Relaxed structures: Pnma NiSi(011) on Pnma SrCaSn(100)

3 cells of NiSi(011) on 2 of SrCaSn(100), with [100] along [010]; the film is strained by +0.6% and −1.3% in the plane and +0.2% along its normal. The learned potential PET-MAD placed the film on the substrate, for up to three pairs of terminations. DFT then relaxed up to 6 Å on each side of the interface, with the rest of the substrate held and the rest of the film rigid, and the same atoms of each slab alone.

The interface (24 Ca, 60 Ni, 60 Si, 24 Sn and 24 Sr atoms), relaxed in r2SCAN+rVV10:
192
Lattice="5.1412 0 0 0 19.2137 0 0 0 51.84" pbc="T T F"
Sr 1.284 7.885 6.816
Sr 1.284 17.492 6.816
Ca 1.282 3.959 7.451
Ca 1.282 13.566 7.451
Sn 3.857 5.95 8.07
Sn 3.857 15.557 8.07
Sn 1.285 1.097 8.662
Sn 1.285 10.704 8.662
Ca 3.857 9.056 9.307
Ca 3.857 18.663 9.307
Sr 3.857 3.086 10.276
Sr 3.857 12.693 10.276
Sr 1.288 6.578 10.706
Sr 1.288 16.185 10.706
Ca 1.284 0.694 11.816
Ca 1.284 10.301 11.816
Sn 3.856 8.554 12.517
Sn 3.856 18.161 12.517
Sn 1.285 3.751 12.751
Sn 1.285 13.357 12.751
Ca 3.856 5.484 13.483
Ca 3.856 15.09 13.483
Sr 3.856 1.752 14.556
Sr 3.856 11.358 14.556
Sr 1.285 7.855 14.92
Sr 1.285 17.462 14.92
Ca 1.285 4.123 15.993
Ca 1.285 13.73 15.993
Sn 3.856 5.856 16.726
Sn 3.856 15.463 16.726
Sn 1.285 1.053 16.959
Sn 1.285 10.66 16.959
Ca 3.856 8.927 17.692
Ca 3.856 18.534 17.692
Sr 3.856 3.052 18.765
Sr 3.856 12.659 18.765
Sr 1.285 6.555 19.129
Sr 1.285 16.162 19.129
Ca 1.285 0.68 20.201
Ca 1.285 10.287 20.201
Sn 3.856 8.554 20.934
Sn 3.856 18.161 20.934
Sn 1.285 3.751 21.168
Sn 1.285 13.357 21.168
Ca 3.856 5.484 21.901
Ca 3.856 15.09 21.901
Sr 3.856 1.752 22.974
Sr 3.856 11.358 22.974
Sr 1.285 7.855 23.337
Sr 1.285 17.462 23.337
Ca 1.285 4.123 24.41
Ca 1.285 13.73 24.41
Sn 3.856 5.856 25.143
Sn 3.856 15.463 25.143
Sn 1.285 1.053 25.376
Sn 1.285 10.66 25.376
Ca 3.955 8.904 26.195
Ca 3.756 18.511 26.195
Sr 3.854 3.03 27.015
Sr 3.856 12.637 27.015
Sr 1.377 6.498 27.532
Sr 1.192 16.105 27.532
Ca 1.039 0.407 28.91
Ca 1.528 10.014 28.908
Sn 1.293 3.663 29.229
Sn 1.272 13.27 29.229
Sn 4.208 8.277 29.372
Sn 3.5 17.884 29.372
Ca 3.921 5.413 30.47
Ca 3.784 15.02 30.47
Sr 3.667 1.903 30.663
Sr 4.039 11.509 30.663
Si 1.524 4.155 31.915
Si 0.784 7.451 31.857
Si 1.04 13.762 31.916
Si 1.779 17.057 31.857
Si 0.986 1.12 32.065
Si 1.578 10.726 32.065
Ni 2.449 6.198 32.808
Ni 5.087 9.37 32.823
Ni 0.115 15.805 32.809
Ni 2.617 18.977 32.822
Ni 2.428 8.738 32.957
Ni 0.135 18.345 32.956
Ni 5.112 3.018 33.051
Ni 0.024 5.564 33.056
Ni 2.593 12.625 33.051
Ni 2.54 15.17 33.057
Ni 2.498 2.359 33.313
Ni 0.066 11.966 33.312
Si 3.417 4.341 33.699
Si 4.147 7.459 33.704
Si 4.287 13.947 33.7
Si 3.557 17.066 33.704
Si 4.261 1.003 33.804
Si 3.443 10.61 33.803
Si 1.597 5.717 34.823
Si 0.957 8.933 34.767
Si 0.966 15.324 34.824
Si 1.607 18.54 34.767
Si 0.91 2.462 34.956
Si 1.653 12.069 34.956
Ni 2.638 1.19 35.623
Ni 5.065 4.414 35.563
Ni 2.595 7.619 35.573
Ni 5.066 10.797 35.622
Ni 2.639 14.02 35.564
Ni 5.11 17.226 35.572
Ni 5.139 7.048 35.847
Ni 2.565 16.655 35.847
Ni 2.531 3.828 35.855
Ni 0.032 13.434 35.855
Ni 0.032 0.609 35.957
Ni 2.531 10.216 35.956
Si 4.203 2.553 36.724
Si 3.483 5.739 36.682
Si 4.215 8.932 36.705
Si 3.501 12.159 36.725
Si 4.221 15.346 36.681
Si 3.489 18.538 36.706
Si 1.645 0.947 37.653
Si 0.918 4.151 37.652
Si 1.645 7.351 37.653
Si 0.918 10.556 37.652
Si 1.645 13.756 37.653
Si 0.918 16.96 37.652
Ni 2.608 2.87 38.435
Ni 5.095 6.073 38.437
Ni 2.608 9.275 38.435
Ni 5.095 12.477 38.437
Ni 2.608 15.679 38.435
Ni 5.095 18.882 38.437
Ni 0.038 2.296 38.789
Ni 2.527 5.495 38.791
Ni 0.038 8.7 38.789
Ni 2.527 11.9 38.791
Ni 0.038 15.105 38.789
Ni 2.527 18.304 38.791
Si 3.487 1.016 39.574
Si 4.22 4.217 39.574
Si 3.487 7.421 39.574
Si 4.22 10.622 39.574
Si 3.487 13.826 39.574
Si 4.22 17.026 39.574
Si 1.644 2.624 40.502
Si 0.92 5.827 40.503
Si 1.644 9.028 40.502
Si 0.92 12.231 40.503
Si 1.644 15.433 40.502
Si 0.92 18.636 40.503
Ni 5.111 1.337 41.29
Ni 2.593 4.539 41.291
Ni 5.111 7.742 41.29
Ni 2.593 10.944 41.291
Ni 5.111 14.146 41.29
Ni 2.593 17.348 41.291
Ni 2.515 0.755 41.622
Ni 0.05 3.958 41.62
Ni 2.515 7.159 41.622
Ni 0.05 10.362 41.62
Ni 2.515 13.564 41.622
Ni 0.05 16.767 41.62
Si 3.504 2.673 42.362
Si 4.201 5.875 42.361
Si 3.504 9.077 42.362
Si 4.201 12.28 42.361
Si 3.504 15.482 42.362
Si 4.201 18.684 42.361
Si 0.932 0.939 43.416
Si 1.63 4.139 43.414
Si 0.932 7.343 43.416
Si 1.63 10.544 43.414
Si 0.932 13.748 43.416
Si 1.63 16.948 43.414
Ni 5.062 2.855 44.092
Ni 2.641 6.058 44.094
Ni 5.062 9.26 44.092
Ni 2.641 12.463 44.094
Ni 5.062 15.664 44.092
Ni 2.641 18.867 44.094
Ni 5.14 5.421 44.347
Ni 5.14 11.826 44.347
Ni 5.14 18.23 44.347
Ni 2.566 2.218 44.351
Ni 2.566 8.623 44.351
Ni 2.566 15.027 44.351
Si 4.262 0.951 45.083
Si 3.445 4.154 45.079
Si 4.262 7.356 45.083
Si 3.445 10.559 45.079
Si 4.262 13.76 45.083
Si 3.445 16.963 45.079

The strained slab of Pnma NiSi(011) alone (60 Ni and 60 Si atoms), relaxed in r2SCAN+rVV10:
120
Lattice="5.1412 0 0 0 19.2137 0 0 0 26.88" pbc="T T F"
Si 0.877 1.029 6.877
Si 1.683 4.231 6.877
Si 0.877 7.434 6.877
Si 1.683 10.636 6.877
Si 0.877 13.838 6.877
Si 1.683 17.04 6.877
Ni 5.14 2.957 7.678
Ni 2.561 6.16 7.678
Ni 5.14 9.362 7.678
Ni 2.561 12.564 7.677
Ni 5.14 15.766 7.678
Ni 2.561 18.969 7.678
Ni 2.496 2.314 7.915
Ni 0.064 5.517 7.914
Ni 2.496 8.719 7.915
Ni 0.064 11.921 7.914
Ni 2.496 15.124 7.915
Ni 0.064 18.326 7.914
Si 4.208 1.029 8.602
Si 3.493 4.232 8.601
Si 4.208 7.434 8.602
Si 3.493 10.637 8.601
Si 4.208 13.838 8.602
Si 3.493 17.041 8.601
Si 0.944 2.5 9.643
Si 1.617 5.703 9.642
Si 0.944 8.905 9.643
Si 1.617 12.108 9.642
Si 0.944 15.309 9.643
Si 1.617 18.512 9.642
Ni 2.614 1.21 10.413
Ni 5.087 4.413 10.412
Ni 2.614 7.615 10.413
Ni 5.087 10.817 10.412
Ni 2.614 14.019 10.414
Ni 5.087 17.222 10.412
Ni 0.026 0.633 10.739
Ni 2.534 3.836 10.738
Ni 0.026 7.038 10.739
Ni 2.534 10.241 10.738
Ni 0.026 13.443 10.739
Ni 2.534 16.645 10.738
Si 4.213 2.55 11.527
Si 3.488 5.751 11.528
Si 4.213 8.954 11.527
Si 3.488 12.156 11.528
Si 4.213 15.359 11.527
Si 3.488 18.56 11.528
Si 1.644 0.945 12.479
Si 0.916 4.149 12.478
Si 1.644 7.349 12.479
Si 0.916 10.553 12.478
Si 1.644 13.754 12.479
Si 0.916 16.958 12.478
Ni 2.607 2.868 13.262
Ni 5.094 6.071 13.264
Ni 2.607 9.272 13.262
Ni 5.094 12.475 13.264
Ni 2.607 15.677 13.262
Ni 5.094 18.88 13.264
Ni 0.037 2.293 13.616
Ni 2.526 5.493 13.618
Ni 0.037 8.698 13.616
Ni 2.526 11.898 13.618
Ni 0.037 15.102 13.616
Ni 2.526 18.302 13.618
Si 3.485 1.014 14.401
Si 4.218 4.215 14.4
Si 3.485 7.419 14.401
Si 4.218 10.619 14.4
Si 3.485 13.823 14.401
Si 4.218 17.024 14.4
Si 1.642 2.621 15.329
Si 0.919 5.824 15.329
Si 1.642 9.026 15.329
Si 0.919 12.229 15.329
Si 1.642 15.431 15.329
Si 0.919 18.634 15.329
Ni 5.11 1.335 16.117
Ni 2.592 4.537 16.118
Ni 5.11 7.739 16.117
Ni 2.592 10.942 16.118
Ni 5.11 14.144 16.117
Ni 2.592 17.346 16.118
Ni 2.513 0.752 16.448
Ni 0.048 3.955 16.447
Ni 2.513 7.157 16.448
Ni 0.048 10.36 16.447
Ni 2.513 13.562 16.448
Ni 0.048 16.764 16.447
Si 3.502 2.67 17.189
Si 4.2 5.873 17.188
Si 3.502 9.075 17.189
Si 4.2 12.277 17.188
Si 3.502 15.479 17.189
Si 4.2 18.682 17.188
Si 0.931 0.936 18.243
Si 1.629 4.137 18.241
Si 0.931 7.341 18.243
Si 1.629 10.541 18.241
Si 0.931 13.745 18.243
Si 1.629 16.946 18.241
Ni 5.061 2.853 18.919
Ni 2.639 6.056 18.921
Ni 5.061 9.257 18.919
Ni 2.639 12.46 18.921
Ni 5.061 15.662 18.919
Ni 2.639 18.865 18.921
Ni 2.564 2.216 19.178
Ni 5.138 5.419 19.173
Ni 2.564 8.62 19.178
Ni 5.138 11.824 19.173
Ni 2.564 15.025 19.178
Ni 5.138 18.228 19.173
Si 4.26 0.949 19.91
Si 3.444 4.152 19.906
Si 4.26 7.353 19.91
Si 3.444 10.556 19.906
Si 4.26 13.758 19.91
Si 3.444 16.961 19.906
